Relaxed point defects in CdTe (P63mc)

Each is one defect in a periodic cell, named by the atoms that it adds and removes. Nearby atoms may have rearranged, and its site needn't be the most stable one. Unless it was free, the lattice is the bulk crystal's, which may come from another functional.

Sb in place of one Te atom (Cd24SbTe23, charge -1), loosely relaxed in r2SCAN:
48
Lattice="9.2635 0 -7.5962 -4.6318 8.0225 -7.5962 4.6318 8.0225 7.5962" pbc="T T T"
Cd 4.637 5.391 -11.394
Cd 6.879 9.434 -11.418
Te 4.625 5.355 -8.54
Te 6.951 9.348 -8.534
Te 2.267 9.352 -8.526
Cd -2.338 6.701 -7.592
Cd 2.295 6.68 -7.578
Cd 6.954 6.677 -7.556
Cd -0.048 10.682 -7.556
Cd 4.602 10.686 -7.619
Cd 9.25 10.694 -7.592
Cd 9.231 2.672 -7.468
Te -2.289 6.697 -4.755
Te 4.629 10.696 -4.76
Te 4.624 2.672 -4.747
Sb 9.283 2.699 -4.744
Te 2.343 6.689 -4.744
Te 6.951 6.714 -4.715
Te 0.031 10.692 -4.729
Te 9.259 10.717 -4.746
Te 6.92 14.729 -4.719
Cd 2.317 1.35 -3.802
Cd 7.056 1.432 -3.793
Cd 4.658 5.341 -3.79
Cd 9.278 5.269 -3.828
Cd 0.026 5.366 -3.803
Cd 2.34 9.361 -3.786
Cd 6.943 9.384 -3.788
Cd 4.625 13.36 -3.793
Te 2.283 1.353 -0.974
Te -0.014 5.344 -0.978
Te 2.313 9.354 -0.953
Te 11.569 9.366 -0.975
Te -0.019 13.379 -0.964
Te 4.613 13.365 -0.952
Te 4.607 5.344 -0.949
Te 9.241 5.362 -0.944
Te 6.929 9.358 -0.95
Cd 2.279 6.664 0.004
Cd 6.915 6.667 0.009
Cd 11.543 6.692 0.029
Cd 4.608 10.687 -0.004
Cd 9.252 10.689 0.009
Te 2.314 6.729 2.831
Te 6.938 6.687 2.844
Te 4.635 10.708 2.826
Cd 4.617 5.355 3.778
Cd 2.321 9.385 3.792

Sb in place of one Te atom (Cd24SbTe23, charge +1, atomic moments summing to 1.2 μB), relaxed in r2SCAN:
48
Lattice="9.2635 0 -7.5962 -4.6318 8.0225 -7.5962 4.6318 8.0225 7.5962" pbc="T T T"
Cd 4.648 5.349 -11.396
Te 4.617 5.333 -8.556
Te 6.919 9.359 -8.597
Te 2.329 9.354 -8.534
Cd 2.306 6.656 -7.594
Cd 6.921 6.679 -7.608
Cd 4.628 10.705 -7.562
Cd 9.239 10.685 -7.616
Cd 6.932 14.691 -7.6
Te 4.645 2.709 -4.759
Sb 9.286 2.708 -4.752
Te 2.321 6.7 -4.754
Te 6.945 6.74 -4.769
Te 0.018 10.719 -4.771
Te 9.269 10.701 -4.768
Te 6.97 14.741 -4.755
Te -2.276 6.647 -4.745
Te 4.635 10.726 -4.734
Cd -2.285 9.328 -3.864
Cd 6.912 1.355 -3.765
Cd 0.05 5.322 -3.776
Cd 9.211 5.335 -3.781
Cd 4.653 5.397 -3.801
Cd 2.332 9.364 -3.786
Cd 6.957 9.398 -3.779
Cd 4.637 13.399 -3.79
Te 2.354 1.297 -0.975
Te 4.613 5.352 -0.966
Te 2.297 9.348 -0.953
Te 6.93 9.347 -0.95
Te 11.566 9.349 -0.96
Te -0.01 13.365 -0.954
Te 4.634 13.353 -0.961
Te -0.012 5.303 -0.914
Te 9.244 5.354 -0.938
Cd 0.03 2.579 -0.014
Cd 4.632 2.682 -0.014
Cd 2.297 6.673 0.005
Cd 6.915 6.671 -0.002
Cd 4.612 10.679 -0.015
Cd 9.237 10.679 -0.007
Cd 2.319 14.666 0.002
Te 6.955 6.693 2.835
Te 4.647 10.685 2.834
Te 2.304 6.669 2.853
Cd 4.642 5.369 3.803
Cd 2.324 9.357 3.778
Cd 6.961 9.357 3.776

Sb in place of one Te atom (Cd24SbTe23, charge +3), relaxed in r2SCAN:
48
Lattice="9.2635 0 -7.5962 -4.6318 8.0225 -7.5962 4.6318 8.0225 7.5962" pbc="T T T"
Cd 4.629 5.327 -11.265
Cd 1.797 9.027 -11.151
Te 4.598 5.313 -8.473
Te 6.843 9.261 -8.484
Te 2.243 9.3 -8.443
Cd 9.109 10.647 -7.559
Cd 4.55 10.695 -7.624
Cd 6.933 14.628 -7.611
Cd 2.297 6.627 -7.499
Cd -0.104 10.628 -7.536
Cd 6.828 6.63 -7.413
Te 4.654 2.717 -4.782
Te 4.608 10.719 -4.802
Te 7.01 14.656 -4.773
Te -2.369 6.648 -4.742
Te 2.302 6.673 -4.652
Te 0.055 10.741 -4.731
Te 9.144 10.74 -4.749
Te 6.786 6.832 -4.643
Cd -0.018 5.222 -4.301
Cd 2.405 1.306 -3.811
Cd 11.272 9.269 -3.777
Cd 2.365 9.393 -3.817
Cd 4.613 5.328 -3.741
Cd 8.872 5.28 -3.703
Cd 6.858 9.486 -3.686
Cd 4.72 13.312 -3.73
Cd 0.222 13.394 -3.713
Cd -1.736 9.053 -3.532
Te 2.31 1.225 -0.961
Cd -0.11 2.562 -1.016
Te 9.24 5.313 -0.96
Te 11.376 9.264 -0.962
Te 2.228 9.503 -0.994
Te 4.718 5.221 -0.949
Te 6.826 9.306 -0.882
Te -0.041 13.304 -0.934
Te 4.637 13.325 -0.885
Te 0.06 5.327 -0.464
Cd 2.61 6.876 -0.313
Cd 6.951 6.637 0.043
Cd 9.101 10.672 -0.01
Cd 2.273 14.591 -0.016
Cd 4.565 10.667 0.083
Sb 1.277 4.284 1.928
Te 2.627 6.69 2.613
Te 7.098 6.678 2.859
Te 4.53 10.49 2.986

Sb in place of one Te atom (Cd24SbTe23, atomic moments summing to 0.6 μB), relaxed in r2SCAN:
48
Lattice="9.2635 0 -7.5962 -4.6318 8.0225 -7.5962 4.6318 8.0225 7.5962" pbc="T T T"
Cd 4.68 5.363 -11.39
Cd 6.867 9.331 -11.368
Cd 2.35 9.379 -11.302
Te 4.62 5.337 -8.548
Te 6.939 9.33 -8.519
Te 2.306 9.366 -8.486
Cd 2.303 6.656 -7.584
Cd 6.94 6.653 -7.567
Cd 4.643 10.697 -7.568
Cd 9.249 10.681 -7.596
Cd 9.23 2.65 -7.537
Te 4.703 2.697 -4.759
Sb 9.31 2.704 -4.777
Te -2.272 6.671 -4.768
Te 9.28 10.714 -4.757
Te 2.336 6.703 -4.747
Te 6.951 6.736 -4.727
Te -0.039 10.691 -4.725
Te 4.628 10.736 -4.725
Te 6.995 14.753 -4.745
Cd 2.365 1.349 -3.81
Cd 0.037 5.347 -3.806
Cd 9.213 5.299 -3.785
Cd 4.659 5.382 -3.788
Cd 2.311 9.381 -3.787
Cd 6.961 9.406 -3.784
Cd 4.657 13.413 -3.79
Te 2.3 1.336 -0.981
Te -0.024 5.327 -0.976
Te 11.571 9.348 -0.993
Te -0.015 13.361 -0.959
Te 4.619 13.365 -0.956
Te 4.604 5.339 -0.947
Te 9.249 5.352 -0.925
Te 2.302 9.345 -0.95
Te 6.934 9.347 -0.945
Cd 4.583 2.666 0.025
Cd 2.268 6.658 -0.001
Cd 6.915 6.661 0.002
Cd 11.564 6.685 -0.002
Cd 4.611 10.682 -0.011
Cd 9.258 10.672 -0.016
Cd 2.295 14.707 -0.014
Te 2.292 6.665 2.846
Te 6.956 6.694 2.843
Te 4.669 10.69 2.828
Cd 4.632 5.36 3.794
Cd 2.338 9.355 3.766

Sb in place of one Te atom (Cd24SbTe23, charge +2, atomic moments summing to 0.5 μB), relaxed in r2SCAN:
48
Lattice="9.2635 0 -7.5962 -4.6318 8.0225 -7.5962 4.6318 8.0225 7.5962" pbc="T T T"
Cd 4.655 5.35 -11.341
Cd 7.048 8.944 -11.129
Cd 1.801 9.092 -11.11
Te 4.592 5.321 -8.527
Te 6.882 9.255 -8.415
Te 2.217 9.352 -8.382
Cd 2.263 6.609 -7.6
Cd 4.585 10.716 -7.639
Cd 9.177 10.708 -7.608
Cd 6.91 6.545 -7.497
Sb 10.137 3.074 -5.025
Te -0.919 11.063 -4.972
Te 4.664 2.727 -4.818
Te -2.269 6.54 -4.818
Te 2.35 6.66 -4.764
Te 4.753 10.742 -4.802
Te 9.287 10.755 -4.778
Te 7.004 14.725 -4.767
Te 7.044 6.637 -4.689
Cd 4.696 5.369 -3.777
Cd 7.052 9.341 -3.814
Cd 4.682 13.393 -3.789
Cd 0.081 5.335 -3.734
Cd 9.456 5.494 -3.709
Cd 2.886 9.113 -3.622
Te 2.281 1.161 -1.177
Te 4.557 5.343 -0.966
Te 6.905 9.302 -0.98
Te 2.246 9.378 -0.958
Te -0.075 13.35 -0.972
Te 4.612 13.31 -0.975
Te -0.016 5.304 -0.91
Te 9.236 5.354 -0.921
Te 11.584 9.382 -0.927
Cd 4.411 2.642 -0.17
Cd 0.092 2.551 -0.126
Cd 9.214 10.642 -0.074
Cd 2.283 14.61 -0.077
Cd 6.878 6.635 -0.034
Cd 2.265 6.702 -0.003
Cd 11.539 6.708 -0.023
Cd 4.605 10.646 -0.029
Te 6.965 6.593 2.794
Te 2.329 6.997 2.812
Te 4.708 10.755 2.792
Cd 6.979 9.311 3.592
Cd 4.539 5.612 3.827
Cd 2.38 9.597 3.844
